Relaxed structures from a DFT study of interstitial H in amorphous In-Ga-Sn-Zn oxide (In:Ga:Sn:Zn = 2:1:1:2)

They can include metastable forms and reference structures, such as a clean host or a free molecule. Learned potentials proposed many of the starting structures, and made any amorphous part.

A periodic cell (Ga10HIn20O85Sn10Zn20, charge +1), relaxed in r2SCAN:
146
Lattice="12.0688 0 0 0 12.0688 0 0 0 12.0688" pbc="T T T"
O 3.526 8.961 0.026
O 4.735 1.786 0.291
In 0.955 11.897 0.314
O 5.591 4.33 0.41
O 5.494 11.19 0.66
O 0.426 1.878 0.82
O 9.516 1.97 0.813
Ga 0.613 8.06 0.849
O 7.531 8.914 0.83
O 2.605 4.218 0.906
O 10.791 11.702 0.888
O 0.94 9.87 1.03
O 8.919 4.581 1.211
Zn 5.901 7.841 1.254
O 4.05 6.492 1.433
O 2.939 11.695 1.431
O 9.901 9 1.809
Zn 1.66 2.906 1.903
O 11.924 6.743 1.905
Sn 3.005 9.631 1.869
Ga 5.217 5.165 2.034
In 10.819 4.994 2.054
O 6.798 6.203 2.12
Sn 10.889 1.261 2.159
In 5.122 1.845 2.318
In 2.066 5.887 2.328
Zn 11.445 10.457 2.371
Zn 8.522 3.193 2.497
O 1.973 7.997 2.452
Ga 8.238 9.358 2.522
O 4.921 9.045 2.583
Zn 5.632 10.88 2.583
O 0.415 0.1 2.755
O 7.55 11.011 2.798
O 0.673 4.318 2.939
O 7.172 1.9 2.972
O 2.964 2.171 3.105
O 10.57 3.042 3.126
Zn 10.849 7.854 3.127
O 5.223 3.734 3.186
In 2.314 0.221 3.625
O 4.755 0.213 3.591
O 9.843 6.304 3.627
O 9.81 0.427 3.725
Ga 7.985 0.444 3.763
O 2.6 10.236 3.771
O 3.309 5.199 3.889
Sn 7.795 6.302 3.944
O 7.623 8.354 3.921
O 11.602 9.386 4.033
O 8.107 4.242 4.23
Ga 3.533 3.423 4.389
Ga 0.003 3.542 4.507
In 5.294 8.447 4.645
In 1.53 8.651 4.601
Zn 6.477 3.202 4.701
O 0.889 6.652 4.709
O 5.918 6.428 4.752
O 0.251 1.811 5.041
Zn 11.173 6.346 5.346
Ga 5.176 0.276 5.428
O 7.123 0.416 5.386
O 4.785 2.434 5.442
O 3.433 7.813 5.434
Zn 10.57 1.056 5.472
O 5.467 10.337 5.534
O 1.908 3.658 5.587
O 2.637 0.419 5.694
O 10.948 4.475 5.687
In 2.528 5.822 5.719
Zn 10.782 9.922 5.746
O 8.339 6.181 6.033
Zn 7.317 10.559 6.005
Sn 8.961 4.153 6.187
O 9.235 2.17 6.361
O 8.946 9.729 6.416
O 11.338 11.626 6.429
O 10.962 7.907 6.463
O 6.849 3.928 6.615
Sn 1.531 1.86 6.679
O 1.508 9.25 6.734
In 6.019 5.868 6.786
Zn 8.935 7.829 6.762
Zn 2.402 10.98 6.904
O 4.056 5.022 7.136
O 4.916 0.55 7.265
O 5.6 7.822 7.405
In 3.511 8.123 7.541
Zn 8.275 1.025 7.638
In 5.104 2.704 7.633
O 1.83 6.651 7.687
O 11.928 2.003 7.886
O 7.332 11.261 7.941
O 2.89 2.619 8.04
Sn 0.239 8.16 7.98
O 1.585 0.151 8.173
O 9.425 4.601 8.211
O 3.738 10.206 8.226
Sn 11.611 12.014 8.386
O 11.101 9.861 8.537
O 7.035 2.145 8.598
Zn 10.982 3.493 8.637
In 2.536 4.725 8.633
O 8.252 8.014 8.638
Sn 5.463 11.234 8.607
In 8.947 10.078 8.7
O 9.651 0.142 8.89
Zn 7.772 3.933 8.989
O 6.509 5.57 8.987
O 11.171 6.872 9.055
H 5.775 5.083 9.424
Zn 9.302 6.547 9.403
Zn 2.829 1.081 9.472
O 0.602 4.467 9.508
In 6.229 7.764 9.481
O 3.896 7.856 9.647
O 1.137 8.808 9.696
O 5.031 3.254 9.835
O 6.081 9.834 9.954
O 4.867 0.402 10.081
In 2.913 9.695 10.187
O 10.586 2.516 10.443
O 3.392 5.257 10.46
Zn 11.57 9.71 10.499
O 11.816 11.724 10.489
In 6.491 1.956 10.668
In 0.022 6.202 10.749
O 2.404 2.378 10.862
O 7.916 3.698 10.93
O 9.127 9.925 10.889
O 2.576 11.618 10.927
In 9.854 0.477 11.148
In 0.48 3.067 11.128
O 7.766 0.427 11.19
O 8.742 6.744 11.272
Sn 3.918 3.602 11.532
Sn 3.712 6.952 11.504
O 5.786 7.061 11.459
O 11.231 8.143 11.643
In 7.129 10.579 11.621
Ga 9.567 3.516 11.787
Ga 4.12 0.031 11.933
O 1.651 6.871 11.894
O 11.288 4.616 11.984
Ga 9.33 8.364 12.019
Zn 7.354 5.455 12.065

A periodic cell (Ga10HIn20O85Sn10Zn20, charge +1), relaxed in HSE06:
146
Lattice="12.0688 0 0 0 12.0688 0 0 0 12.0688" pbc="T T T"
Zn 7.385 5.437 0.004
O 3.499 8.954 0.031
O 4.726 1.786 0.311
In 0.957 11.885 0.32
O 5.607 4.333 0.386
O 5.495 11.186 0.64
O 0.448 1.87 0.813
O 9.538 1.947 0.796
Ga 0.622 8.05 0.84
O 7.524 8.934 0.821
O 2.66 4.214 0.933
O 10.821 11.705 0.886
O 0.942 9.861 1.044
O 8.938 4.56 1.201
Zn 5.907 7.838 1.247
O 4.057 6.486 1.423
O 2.942 11.674 1.438
O 9.892 9.011 1.803
Zn 1.676 2.909 1.901
O 11.927 6.739 1.894
Sn 2.992 9.62 1.87
In 10.829 4.998 2.04
Ga 5.229 5.157 2.003
Sn 10.906 1.264 2.144
O 6.799 6.199 2.133
In 5.111 1.854 2.334
In 2.09 5.88 2.343
Zn 11.467 10.466 2.391
Zn 8.537 3.198 2.518
O 1.979 7.981 2.45
Ga 8.229 9.363 2.511
O 4.906 9.049 2.58
Zn 5.63 10.882 2.56
O 0.423 0.117 2.762
O 7.547 11.011 2.793
O 0.681 4.325 2.935
O 7.165 1.907 2.964
O 2.959 2.16 3.125
O 10.586 3.048 3.09
Zn 10.845 7.856 3.101
O 5.204 3.744 3.17
In 2.316 0.211 3.634
O 4.762 0.214 3.596
O 9.839 6.308 3.607
Ga 7.986 0.451 3.735
O 9.808 0.454 3.697
O 2.579 10.226 3.761
O 3.296 5.197 3.921
O 7.625 8.351 3.899
Sn 7.802 6.313 3.952
O 11.601 9.373 4.041
O 8.098 4.256 4.232
Ga 3.514 3.421 4.406
Ga 0 3.551 4.499
In 5.272 8.438 4.625
In 1.526 8.646 4.608
Zn 6.456 3.245 4.697
O 0.888 6.661 4.729
O 5.938 6.453 4.776
O 0.232 1.833 5.05
Zn 11.163 6.347 5.344
Ga 5.227 0.231 5.415
O 7.148 0.384 5.366
O 4.785 2.459 5.448
Zn 10.562 1.062 5.464
O 3.43 7.818 5.45
O 5.487 10.309 5.514
O 1.897 3.657 5.599
O 2.577 0.419 5.699
O 10.928 4.474 5.66
In 2.514 5.828 5.735
Zn 10.792 9.909 5.77
O 8.367 6.181 6.015
Zn 7.333 10.541 6.006
Sn 8.954 4.158 6.183
O 9.213 2.179 6.344
O 8.953 9.713 6.436
O 11.313 11.632 6.443
O 10.973 7.895 6.489
O 6.845 3.955 6.618
Sn 1.513 1.865 6.677
O 1.497 9.247 6.734
In 5.992 5.868 6.795
Zn 8.945 7.815 6.789
Zn 2.383 10.984 6.925
O 4.032 5.04 7.144
O 4.924 0.527 7.235
O 5.579 7.801 7.436
Zn 8.275 1.03 7.64
In 5.093 2.677 7.624
In 3.502 8.122 7.553
O 1.827 6.66 7.7
O 11.927 1.995 7.883
O 7.322 11.254 7.944
O 2.886 2.618 8.027
Sn 0.246 8.159 7.989
O 1.567 0.155 8.189
O 9.422 4.575 8.187
O 3.741 10.204 8.235
Sn 11.604 12.014 8.388
O 11.095 9.861 8.536
O 7.016 2.147 8.581
Zn 10.982 3.488 8.634
In 2.544 4.721 8.647
Sn 5.458 11.234 8.605
O 8.242 8.027 8.655
In 8.947 10.086 8.696
O 9.651 0.139 8.894
Zn 7.76 3.944 8.976
O 6.5 5.574 8.993
O 11.185 6.876 9.078
H 5.77 5.094 9.431
Zn 9.315 6.61 9.449
Zn 2.816 1.089 9.478
O 0.617 4.463 9.515
In 6.212 7.771 9.485
O 3.876 7.865 9.657
O 1.142 8.837 9.68
O 5.028 3.231 9.84
O 6.079 9.839 9.944
O 4.869 0.398 10.071
In 2.913 9.699 10.195
O 10.601 2.508 10.442
O 3.406 5.253 10.467
Zn 11.572 9.71 10.49
O 11.811 11.728 10.486
In 6.5 1.949 10.645
In 0.03 6.184 10.755
O 2.405 2.403 10.858
O 7.931 3.678 10.915
O 9.119 9.929 10.884
O 2.58 11.617 10.942
In 0.478 3.053 11.121
O 7.771 0.427 11.183
In 9.86 0.469 11.15
O 8.751 6.759 11.307
O 5.767 7.08 11.45
Sn 3.932 3.599 11.532
Sn 3.708 6.954 11.502
O 11.236 8.147 11.643
In 7.124 10.583 11.602
Ga 9.573 3.493 11.784
Ga 4.12 0.036 11.941
O 1.652 6.869 11.873
O 11.299 4.604 11.977
Ga 9.339 8.386 12.03

A periodic cell (Ga10HIn20O85Sn10Zn20, charge -1), relaxed in r2SCAN:
146
Lattice="12.0688 0 0 0 12.0688 0 0 0 12.0688" pbc="T T T"
O 3.575 8.939 0.063
In 0.961 11.878 0.34
O 5.481 4.316 0.458
O 4.054 1.828 0.57
H 6.705 1.964 0.566
O 2.302 4.245 0.716
O 0.448 1.862 0.819
O 9.548 1.966 0.804
Ga 0.613 8.049 0.838
O 5.598 11.465 0.789
O 7.496 8.983 0.874
O 10.816 11.697 0.9
O 0.939 9.841 1.053
O 8.918 4.585 1.275
Zn 5.92 7.829 1.283
O 3.985 6.428 1.436
O 2.947 11.567 1.479
O 9.882 9.018 1.834
Zn 1.724 2.87 1.9
O 11.924 6.755 1.915
Sn 3.017 9.566 1.913
In 5.553 1.792 2.036
In 10.822 4.998 2.109
Ga 5.173 5.129 2.114
Sn 10.925 1.255 2.172
O 6.733 6.192 2.198
In 2.033 5.858 2.317
Zn 11.473 10.464 2.397
O 1.977 7.963 2.491
Zn 8.606 3.207 2.576
O 4.951 9.048 2.61
Ga 8.229 9.393 2.563
Zn 5.617 10.904 2.712
O 0.464 0.087 2.755
O 7.557 11.034 2.926
O 0.669 4.333 2.952
O 10.6 3.008 3.145
Zn 10.85 7.873 3.127
O 7.35 1.92 3.203
O 5.27 3.587 3.151
O 2.755 2.194 3.277
In 2.408 0.196 3.599
O 4.821 0.374 3.567
O 9.857 6.33 3.636
O 9.901 0.346 3.766
O 3.405 5.154 3.82
O 2.632 10.204 3.821
Ga 8.082 0.414 3.945
O 7.615 8.354 3.936
Sn 7.808 6.309 3.998
O 11.637 9.379 4.038
Ga 3.657 3.365 4.325
O 8.136 4.285 4.275
Ga 0.162 3.578 4.575
In 1.544 8.627 4.645
Zn 6.539 3.147 4.744
O 0.952 6.613 4.741
In 5.329 8.442 4.709
O 5.96 6.433 4.867
O 0.337 1.82 5.063
Zn 11.207 6.356 5.363
O 3.455 7.801 5.447
Ga 5.12 0.377 5.463
O 7.116 0.442 5.512
Zn 10.667 1.076 5.489
O 4.818 2.455 5.524
O 5.449 10.387 5.471
O 1.927 3.723 5.627
O 2.779 0.4 5.698
O 10.996 4.482 5.659
In 2.647 5.799 5.703
Zn 10.796 9.969 5.727
O 8.447 6.228 6.051
Zn 7.261 10.568 6.079
Sn 9.022 4.152 6.207
O 9.245 2.145 6.266
O 11 7.951 6.435
O 8.961 9.816 6.363
O 11.47 11.629 6.404
O 6.89 3.935 6.638
Sn 1.629 1.861 6.673
Zn 8.966 7.914 6.792
O 1.558 9.247 6.769
In 6.151 5.92 6.925
Zn 2.481 10.967 6.912
O 4.114 5.122 7.208
O 4.944 0.576 7.357
O 5.596 7.91 7.418
Zn 8.264 1.066 7.6
In 3.51 8.102 7.578
In 5.168 2.739 7.726
O 1.818 6.662 7.702
O 12.002 2.004 7.867
O 2.956 2.659 8.005
Sn 0.23 8.164 7.994
O 7.317 11.274 7.998
O 1.664 0.161 8.163
O 9.498 4.48 8.177
O 3.769 10.213 8.287
Sn 11.686 12.03 8.367
O 11.14 9.905 8.522
In 2.529 4.732 8.647
O 8.282 8.241 8.628
O 7.108 2.196 8.654
Zn 11.045 3.457 8.688
In 8.993 10.197 8.74
Sn 5.473 11.268 8.72
O 9.721 0.204 8.809
O 7.053 5.872 8.883
Zn 7.739 4.046 8.998
O 11.031 6.954 9.049
Zn 9.071 6.564 9.352
Zn 2.875 1.078 9.483
O 0.578 4.547 9.523
In 6.267 7.786 9.505
O 3.912 7.852 9.679
O 1.131 8.819 9.711
O 5.047 3.137 9.926
O 6.041 9.845 10.075
O 4.88 0.415 10.213
In 2.923 9.681 10.233
O 10.651 2.553 10.497
O 3.419 5.244 10.453
Zn 11.545 9.723 10.501
O 11.84 11.727 10.481
O 2.339 2.481 10.656
In 12.003 6.265 10.713
In 6.633 2.018 10.753
O 7.976 3.825 10.94
O 9.175 9.953 10.938
O 7.882 0.349 10.956
O 2.568 11.609 10.966
In 9.934 0.531 11.138
In 0.537 3.218 11.244
O 8.713 6.802 11.31
Sn 3.854 3.566 11.531
Sn 3.718 6.915 11.511
O 5.799 7.037 11.504
O 11.223 8.161 11.66
In 7.143 10.651 11.678
Ga 9.588 3.562 11.825
O 1.633 6.909 11.835
Ga 4.078 0.069 12.022
O 11.241 4.697 12.011
Zn 7.285 5.478 12.01
Ga 9.325 8.396 12.035

A periodic cell (Ga10HIn20O85Sn10Zn20, charge -1), relaxed in HSE06:
146
Lattice="12.0688 0 0 0 12.0688 0 0 0 12.0688" pbc="T T T"
O 3.553 8.928 0.071
O 5.506 4.303 0.435
In 0.96 11.866 0.353
O 4.063 1.822 0.565
H 6.694 1.938 0.566
O 0.463 1.857 0.81
O 9.568 1.946 0.782
O 2.367 4.252 0.759
Ga 0.624 8.037 0.832
O 5.589 11.438 0.754
O 7.489 8.996 0.858
O 10.841 11.7 0.901
O 0.942 9.829 1.071
O 8.944 4.575 1.262
Zn 5.924 7.828 1.28
O 4.007 6.421 1.432
O 2.949 11.554 1.489
O 9.873 9.024 1.82
Zn 1.724 2.873 1.901
O 11.932 6.75 1.908
Sn 3.005 9.559 1.917
In 5.538 1.815 2.041
In 10.838 5 2.098
Ga 5.206 5.123 2.073
Sn 10.935 1.26 2.157
O 6.743 6.194 2.212
In 2.065 5.847 2.336
Zn 11.495 10.475 2.419
O 1.99 7.945 2.492
Ga 8.222 9.397 2.542
Zn 8.623 3.223 2.595
O 4.936 9.054 2.61
Zn 5.618 10.91 2.675
O 0.469 0.106 2.758
O 7.558 11.039 2.9
O 0.675 4.344 2.962
O 10.609 3.015 3.102
O 5.244 3.604 3.138
Zn 10.844 7.875 3.098
O 7.339 1.939 3.187
O 2.746 2.189 3.292
In 2.407 0.193 3.608
O 4.828 0.375 3.562
O 9.854 6.333 3.621
O 9.895 0.377 3.74
O 2.606 10.198 3.812
Ga 8.078 0.425 3.901
O 3.382 5.155 3.87
O 7.621 8.357 3.911
Sn 7.816 6.327 4.008
O 11.633 9.366 4.045
Ga 3.641 3.366 4.338
O 8.124 4.302 4.278
Ga 0.177 3.597 4.59
Zn 6.524 3.175 4.737
In 5.306 8.444 4.691
In 1.541 8.623 4.652
O 0.947 6.626 4.772
O 5.984 6.471 4.894
O 0.317 1.845 5.079
Ga 5.173 0.36 5.441
Zn 11.19 6.361 5.362
O 7.134 0.423 5.477
Zn 10.653 1.086 5.481
O 4.822 2.458 5.521
O 3.454 7.809 5.466
O 5.466 10.371 5.458
O 10.976 4.484 5.64
O 2.717 0.403 5.704
O 1.914 3.724 5.651
In 2.63 5.808 5.727
Zn 10.806 9.958 5.751
O 8.472 6.227 6.039
Zn 7.275 10.569 6.078
Sn 9.012 4.159 6.202
O 9.227 2.159 6.266
O 8.965 9.805 6.376
O 11.44 11.64 6.419
O 11.007 7.945 6.462
O 6.882 3.955 6.643
Sn 1.611 1.861 6.678
Zn 8.974 7.907 6.81
O 1.544 9.245 6.77
In 6.128 5.919 6.938
Zn 2.462 10.971 6.931
O 4.091 5.138 7.216
O 4.954 0.553 7.324
O 5.574 7.888 7.457
Zn 8.276 1.078 7.623
In 3.502 8.099 7.594
In 5.159 2.704 7.724
O 1.818 6.673 7.724
O 12.003 1.995 7.874
O 2.953 2.655 8
Sn 0.236 8.164 8.005
O 7.311 11.275 8
O 1.647 0.162 8.182
O 9.495 4.467 8.159
O 3.766 10.208 8.295
Sn 11.677 12.028 8.372
O 11.135 9.906 8.521
O 8.279 8.249 8.638
O 7.087 2.199 8.651
Zn 11.047 3.46 8.678
In 2.541 4.728 8.662
In 8.991 10.198 8.731
Sn 5.466 11.259 8.707
O 9.72 0.196 8.815
O 7.055 5.881 8.882
Zn 7.737 4.052 8.987
O 11.051 6.954 9.069
Zn 9.075 6.594 9.376
Zn 2.867 1.081 9.496
O 0.594 4.541 9.525
In 6.26 7.784 9.508
O 3.895 7.859 9.696
O 1.134 8.845 9.699
O 5.037 3.109 9.932
O 6.05 9.844 10.053
O 4.855 0.394 10.186
In 2.92 9.68 10.243
O 10.654 2.546 10.488
O 3.43 5.239 10.463
Zn 11.543 9.722 10.493
O 11.829 11.733 10.48
O 2.34 2.497 10.667
In 12.014 6.249 10.719
In 6.638 2.021 10.753
O 7.99 3.809 10.93
O 9.173 9.954 10.93
O 7.884 0.353 10.965
O 2.559 11.598 10.988
In 9.934 0.521 11.142
In 0.521 3.186 11.22
O 8.723 6.812 11.325
Sn 3.86 3.564 11.536
Sn 3.717 6.914 11.513
O 5.788 7.041 11.496
O 11.233 8.158 11.66
In 7.139 10.649 11.652
Ga 9.597 3.545 11.824
O 1.637 6.907 11.817
Ga 4.074 0.064 12.022
O 11.264 4.679 12.003
Zn 7.311 5.472 11.993
Ga 9.337 8.409 12.036

A periodic cell (Ga10HIn20O85Sn10Zn20, charge +1), relaxed in r2SCAN:
146
Lattice="12.0688 0 0 0 12.0688 0 0 0 12.0688" pbc="T T T"
Zn 7.342 5.487 0.003
O 3.563 8.953 0.038
O 4.758 1.792 0.281
In 0.982 11.895 0.306
O 5.529 4.327 0.455
O 5.529 11.203 0.663
O 0.425 1.864 0.823
O 9.516 1.964 0.824
Ga 0.635 8.06 0.841
O 7.553 8.901 0.838
O 2.411 4.217 0.88
O 10.806 11.689 0.89
O 0.963 9.872 1.018
O 8.912 4.584 1.214
Zn 5.917 7.846 1.271
O 3.997 6.446 1.445
O 2.959 11.692 1.421
O 9.925 8.99 1.813
O 11.949 6.732 1.899
Sn 3.026 9.623 1.876
Zn 1.6 2.885 1.979
In 10.811 4.998 2.059
Ga 5.206 5.183 2.094
O 6.79 6.199 2.146
Sn 10.89 1.239 2.162
In 5.151 1.821 2.32
In 2.027 5.893 2.371
Zn 11.476 10.444 2.365
Zn 8.534 3.183 2.493
O 1.972 8.007 2.452
Ga 8.264 9.34 2.532
O 4.937 9.018 2.604
Zn 5.655 10.847 2.588
O 0.432 0.097 2.76
O 7.569 10.99 2.807
O 7.193 1.88 2.96
O 0.652 4.317 2.986
O 2.981 2.161 3.082
O 10.572 3.023 3.128
Zn 10.876 7.849 3.128
O 5.241 3.711 3.191
In 2.334 0.21 3.623
O 4.762 0.188 3.576
O 9.867 6.301 3.623
O 9.825 0.411 3.738
Ga 8 0.426 3.765
O 2.617 10.231 3.773
O 3.333 5.179 3.872
O 7.644 8.335 3.93
Sn 7.817 6.284 3.97
O 11.633 9.38 4.032
O 8.148 4.231 4.226
Ga 3.547 3.402 4.38
Ga 12.024 3.518 4.517
In 1.553 8.639 4.608
Zn 6.508 3.192 4.679
O 0.923 6.629 4.703
In 5.336 8.419 4.7
O 5.952 6.397 4.805
O 0.263 1.808 5.059
Zn 11.196 6.337 5.347
Ga 5.186 0.253 5.417
O 7.127 0.42 5.378
O 4.8 2.385 5.397
O 3.444 7.794 5.425
Zn 10.58 1.039 5.489
O 5.49 10.335 5.535
O 1.964 3.634 5.598
O 2.656 0.411 5.692
O 10.954 4.469 5.706
In 2.571 5.8 5.723
Zn 10.803 9.923 5.739
O 8.399 6.171 6.037
Zn 7.338 10.582 6.023
Sn 8.972 4.136 6.213
O 9.251 2.151 6.386
O 10.991 7.912 6.449
O 8.969 9.746 6.406
O 11.373 11.62 6.433
O 6.858 3.89 6.565
Sn 1.564 1.858 6.687
O 1.539 9.235 6.743
Zn 8.957 7.84 6.764
In 6.081 5.869 6.872
Zn 2.421 10.972 6.906
O 4.095 4.977 7.149
O 4.94 0.539 7.26
O 5.597 7.869 7.368
In 5.133 2.703 7.528
In 3.521 8.124 7.541
Zn 8.278 1.067 7.7
O 1.853 6.632 7.685
O 11.968 2.004 7.901
Sn 0.247 8.152 7.983
O 7.355 11.294 7.964
O 2.952 2.601 8.059
O 1.609 0.148 8.17
O 9.449 4.563 8.227
O 3.75 10.212 8.243
Sn 11.638 12.014 8.39
O 11.125 9.871 8.538
O 7.002 2.204 8.632
In 2.562 4.725 8.647
O 8.285 8.069 8.626
Sn 5.481 11.231 8.619
Zn 11.005 3.476 8.665
In 8.972 10.094 8.7
O 9.68 0.159 8.904
O 6.642 5.644 8.925
Zn 7.737 4.035 9.031
O 11.149 6.878 9.048
Zn 9.241 6.517 9.357
Zn 2.838 1.063 9.471
O 0.626 4.466 9.528
In 6.253 7.692 9.468
O 3.912 7.821 9.651
O 1.153 8.806 9.689
H 5.435 4.263 9.791
O 5.048 3.361 9.885
O 6.072 9.806 9.955
O 4.916 0.457 10.079
In 2.941 9.665 10.195
O 10.61 2.52 10.473
O 3.387 5.221 10.505
Zn 11.588 9.707 10.498
O 11.85 11.721 10.495
In 6.538 1.935 10.706
In 0.006 6.215 10.742
O 2.432 2.364 10.868
O 9.15 9.924 10.895
O 2.622 11.606 10.912
O 7.886 3.676 10.971
O 7.8 0.395 11.187
In 9.887 0.474 11.155
In 0.513 3.109 11.18
O 8.755 6.738 11.264
Sn 3.726 6.936 11.516
O 5.799 7.043 11.501
O 11.244 8.144 11.645
In 7.146 10.547 11.609
Sn 3.839 3.605 11.66
Ga 9.567 3.514 11.797
Ga 4.147 0.023 11.931
O 1.657 6.897 11.856
O 11.273 4.633 11.992
Ga 9.346 8.355 12.011

A periodic cell (Ga10HIn20O85Sn10Zn20, charge +1), relaxed in HSE06:
146
Lattice="12.0688 0 0 0 12.0688 0 0 0 12.0688" pbc="T T T"
O 3.535 8.948 0.044
O 4.745 1.794 0.304
In 0.982 11.881 0.314
O 5.554 4.332 0.426
O 5.528 11.196 0.64
O 0.445 1.856 0.813
O 9.537 1.94 0.806
Ga 0.645 8.049 0.833
O 7.548 8.919 0.826
O 2.497 4.218 0.937
O 10.833 11.691 0.89
O 0.964 9.862 1.033
O 8.932 4.564 1.198
Zn 5.923 7.843 1.266
O 4.015 6.449 1.44
O 2.959 11.67 1.429
O 9.919 8.996 1.805
O 11.96 6.725 1.891
Sn 3.015 9.614 1.879
Zn 1.613 2.889 1.97
In 10.821 5.004 2.038
Sn 10.903 1.241 2.147
Ga 5.227 5.178 2.054
O 6.798 6.199 2.159
In 5.132 1.831 2.34
In 2.053 5.887 2.393
Zn 11.496 10.451 2.385
Zn 8.54 3.193 2.508
O 1.981 7.991 2.453
Ga 8.259 9.345 2.516
O 4.924 9.026 2.6
Zn 5.657 10.851 2.562
O 0.436 0.116 2.768
O 7.571 10.994 2.794
O 7.181 1.89 2.949
O 0.655 4.322 2.982
O 2.97 2.148 3.105
O 10.582 3.029 3.09
Zn 10.875 7.849 3.103
O 5.215 3.725 3.169
In 2.331 0.201 3.636
O 4.769 0.186 3.58
O 9.864 6.302 3.601
Ga 7.999 0.436 3.733
O 9.821 0.443 3.712
O 2.594 10.222 3.765
O 3.314 5.179 3.914
O 7.65 8.336 3.907
Sn 7.825 6.3 3.977
O 11.632 9.367 4.04
O 8.136 4.247 4.226
Ga 3.519 3.399 4.398
Ga 11.998 3.523 4.497
In 1.551 8.633 4.617
Zn 6.48 3.248 4.669
O 0.921 6.639 4.726
In 5.311 8.411 4.676
O 5.976 6.427 4.833
O 0.239 1.835 5.072
Zn 11.187 6.337 5.349
Ga 5.239 0.211 5.401
O 7.154 0.387 5.355
O 4.802 2.403 5.391
O 3.441 7.799 5.444
Zn 10.568 1.044 5.486
O 5.512 10.306 5.513
O 1.962 3.629 5.623
O 2.591 0.413 5.701
O 10.929 4.469 5.681
In 2.554 5.805 5.746
Zn 10.815 9.912 5.763
O 8.428 6.172 6.02
Zn 7.354 10.561 6.022
Sn 8.958 4.143 6.208
O 9.231 2.165 6.379
O 8.978 9.73 6.424
O 11.348 11.627 6.448
O 11.005 7.901 6.477
O 6.849 3.916 6.565
Sn 1.545 1.866 6.687
O 1.532 9.232 6.747
Zn 8.968 7.828 6.788
In 6.051 5.871 6.887
Zn 2.402 10.979 6.93
O 4.949 0.514 7.227
O 4.073 4.988 7.161
O 5.574 7.853 7.404
In 5.121 2.678 7.506
In 3.513 8.127 7.556
Zn 8.276 1.069 7.7
O 1.854 6.64 7.702
O 11.968 1.998 7.903
Sn 0.257 8.152 7.995
O 7.347 11.287 7.964
O 2.955 2.595 8.052
O 1.59 0.152 8.19
O 9.441 4.55 8.208
O 3.753 10.216 8.257
Sn 11.63 12.013 8.394
O 11.121 9.871 8.537
O 6.975 2.205 8.61
O 8.282 8.076 8.641
Sn 5.478 11.233 8.617
Zn 10.998 3.475 8.653
In 2.572 4.721 8.664
In 8.973 10.097 8.696
O 9.68 0.153 8.908
O 6.629 5.65 8.926
Zn 7.725 4.044 9.014
O 11.172 6.879 9.071
Zn 9.261 6.559 9.391
Zn 2.825 1.074 9.479
O 0.64 4.46 9.531
In 6.242 7.694 9.47
O 3.893 7.833 9.665
O 1.158 8.837 9.678
H 5.431 4.249 9.8
O 5.05 3.35 9.9
O 6.078 9.811 9.941
O 4.922 0.456 10.072
In 2.94 9.671 10.205
O 10.615 2.51 10.466
O 3.395 5.22 10.516
Zn 11.586 9.704 10.491
O 11.844 11.725 10.494
In 6.548 1.926 10.68
In 0.02 6.194 10.749
O 2.433 2.395 10.869
O 9.147 9.926 10.89
O 2.626 11.61 10.927
O 7.901 3.651 10.95
O 7.803 0.394 11.181
In 9.889 0.459 11.158
In 0.499 3.079 11.155
O 8.766 6.748 11.288
Sn 3.724 6.941 11.516
O 5.785 7.06 11.491
O 11.252 8.142 11.647
In 7.141 10.549 11.59
Sn 3.855 3.608 11.663
Ga 9.571 3.489 11.791
O 1.661 6.894 11.839
Ga 4.145 0.03 11.942
O 11.292 4.614 11.983
Ga 9.356 8.37 12.017
Zn 7.365 5.474 12.062
